Relaxed structures: Fm-3m ScS(100) on P-1 HfZrO4(001) [baddeleyite (001)]

2 cells of ScS(100) on 1 of HfZrO4(001), with [010] along [100]; the film is strained by −0.2% and −1.7% in the plane and +0.5% along its normal. The learned potential PET-MAD placed the film on the substrate, for up to three pairs of terminations. DFT then relaxed up to 6 Å on each side of the interface, with the rest of the substrate held and the rest of the film rigid, and the same atoms of each slab alone.

The interface (8 Hf, 32 O, 10 S, 10 Sc and 8 Zr atoms), relaxed in r2SCAN+rVV10:
68
Lattice="5.1182 0 0 0.0125 5.1936 0 0 0 46.08" pbc="T T F"
O 2.811 3.72 6.622
O 5.106 1.075 6.965
Zr 1.569 5.01 7.518
Hf 3.939 2.479 7.8
O 0.357 3.677 8.281
O 2.361 1.356 8.688
O 2.75 3.999 9.192
O 4.689 1.725 9.729
Hf 1.266 2.856 10.104
Zr 3.507 0.26 10.485
O 0.067 4.308 10.849
O 1.918 1.36 11.445
O 2.393 3.861 11.754
O 4.216 0.894 12.44
Zr 0.838 4.999 12.715
Hf 3.048 2.41 13.143
O 4.775 3.48 13.421
O 1.483 1.296 14.124
O 1.979 3.943 14.34
O 3.805 1.758 15.044
Hf 0.415 2.828 15.321
Zr 2.624 0.239 15.749
O 4.364 4.344 16.024
O 1.045 1.368 16.736
O 1.555 3.859 16.952
O 3.354 0.883 17.664
Zr 5.094 4.988 17.939
Hf 2.185 2.399 18.367
O 3.913 3.469 18.644
O 0.621 1.284 19.348
O 1.117 3.932 19.564
O 2.943 1.747 20.267
Hf 4.67 2.817 20.545
Zr 1.762 0.228 20.973
O 3.502 4.333 21.248
O 0.199 1.361 21.942
O 0.684 3.861 22.24
O 2.533 0.927 22.84
Zr 4.22 4.982 23.192
Hf 1.323 2.361 23.594
O 3.005 3.532 23.973
O 4.939 1.239 24.508
O 0.251 3.875 24.969
O 2.237 1.545 25.41
Hf 3.769 2.768 25.833
Zr 1.026 0.183 26.218
O 2.66 4.183 26.768
O 4.949 1.623 27.003
S 0.058 4.249 28.7
S 2.524 1.621 28.841
Sc 2.621 4.214 28.943
Sc 5.085 1.658 29.057
Sc 0.032 4.247 31.437
Sc 2.562 1.639 31.48
S 2.588 4.237 31.54
S 0.007 1.649 31.59
Sc 0.014 1.645 34.127
S 2.573 1.645 34.127
S 0.02 4.242 34.127
Sc 2.579 4.242 34.127
S 0.011 1.639 36.673
S 2.577 4.236 36.673
Sc 2.572 1.639 36.761
Sc 0.019 4.236 36.761
Sc 0.01 1.641 39.137
Sc 2.576 4.238 39.137
S 2.569 1.641 39.46
S 0.016 4.237 39.46

The strained slab of Fm-3m ScS(100) alone (10 S and 10 Sc atoms), relaxed in r2SCAN+rVV10:
20
Lattice="5.1182 0 0 0.0125 5.1936 0 0 0 24" pbc="T T F"
S 2.583 1.645 6.617
S 0.03 4.242 6.617
Sc 0.024 1.645 6.976
Sc 2.589 4.242 6.976
Sc 2.584 1.645 9.317
Sc 0.031 4.242 9.317
S 0.025 1.645 9.456
S 2.59 4.242 9.456
Sc 0.026 1.649 12.005
S 2.585 1.649 12.005
S 0.032 4.246 12.005
Sc 2.591 4.246 12.005
S 0.024 1.643 14.551
Sc 2.584 1.644 14.639
Sc 0.031 4.24 14.639
S 2.589 4.24 14.551
Sc 0.022 1.645 17.015
Sc 2.588 4.242 17.015
S 2.582 1.645 17.337
S 0.029 4.242 17.337

The interface (8 Hf, 32 O, 10 S, 10 Sc and 8 Zr atoms), relaxed in r2SCAN+rVV10:
68
Lattice="5.1182 0 0 0.0125 5.1936 0 0 0 46.08" pbc="T T F"
O 3.239 4.133 6.624
O 0.469 1.612 6.944
Hf 2.005 2.866 7.548
Zr 4.379 0.219 7.752
O 0.769 4.178 8.288
O 2.803 1.336 8.684
O 3.156 3.843 9.206
O 5.11 0.973 9.723
Zr 1.675 5.004 10.117
Hf 3.931 2.415 10.5
O 0.477 3.546 10.864
O 2.356 1.329 11.45
O 2.816 3.974 11.767
O 4.668 1.769 12.438
Hf 1.277 2.839 12.715
Zr 3.487 0.25 13.143
O 0.108 4.355 13.418
O 1.907 1.379 14.131
O 2.418 3.871 14.347
O 4.216 0.894 15.059
Zr 0.838 4.999 15.334
Hf 3.048 2.41 15.762
O 4.775 3.48 16.039
O 1.483 1.296 16.743
O 1.979 3.943 16.959
O 3.805 1.758 17.662
Hf 0.415 2.828 17.939
Zr 2.624 0.239 18.367
O 4.364 4.344 18.642
O 1.045 1.368 19.355
O 1.555 3.859 19.57
O 3.354 0.883 20.283
Zr 5.094 4.988 20.558
Hf 2.185 2.399 20.986
O 3.913 3.469 21.263
O 0.638 1.273 21.948
O 1.109 3.918 22.247
O 2.984 1.692 22.841
Hf 4.65 2.816 23.189
Zr 1.771 0.246 23.598
O 3.462 4.255 23.987
O 0.274 1.399 24.514
O 0.692 3.911 24.981
O 2.676 1.066 25.421
Zr 4.2 5.006 25.899
Hf 1.448 2.41 26.186
O 3.044 3.571 26.772
O 0.281 1.002 27.006
S 0.472 3.54 28.65
S 2.95 0.961 28.822
Sc 3.035 3.561 28.943
Sc 0.394 0.936 29.059
Sc 0.449 3.536 31.427
Sc 2.988 0.945 31.465
S 3.006 3.542 31.534
S 0.432 0.94 31.586
Sc 0.435 0.944 34.117
S 2.995 0.944 34.117
S 0.442 3.541 34.117
Sc 3.001 3.541 34.117
S 0.433 0.938 36.663
S 2.998 3.535 36.663
Sc 2.993 0.939 36.751
Sc 0.441 3.535 36.751
Sc 0.432 0.941 39.127
Sc 2.997 3.537 39.127
S 2.991 0.94 39.449
S 0.438 3.537 39.449
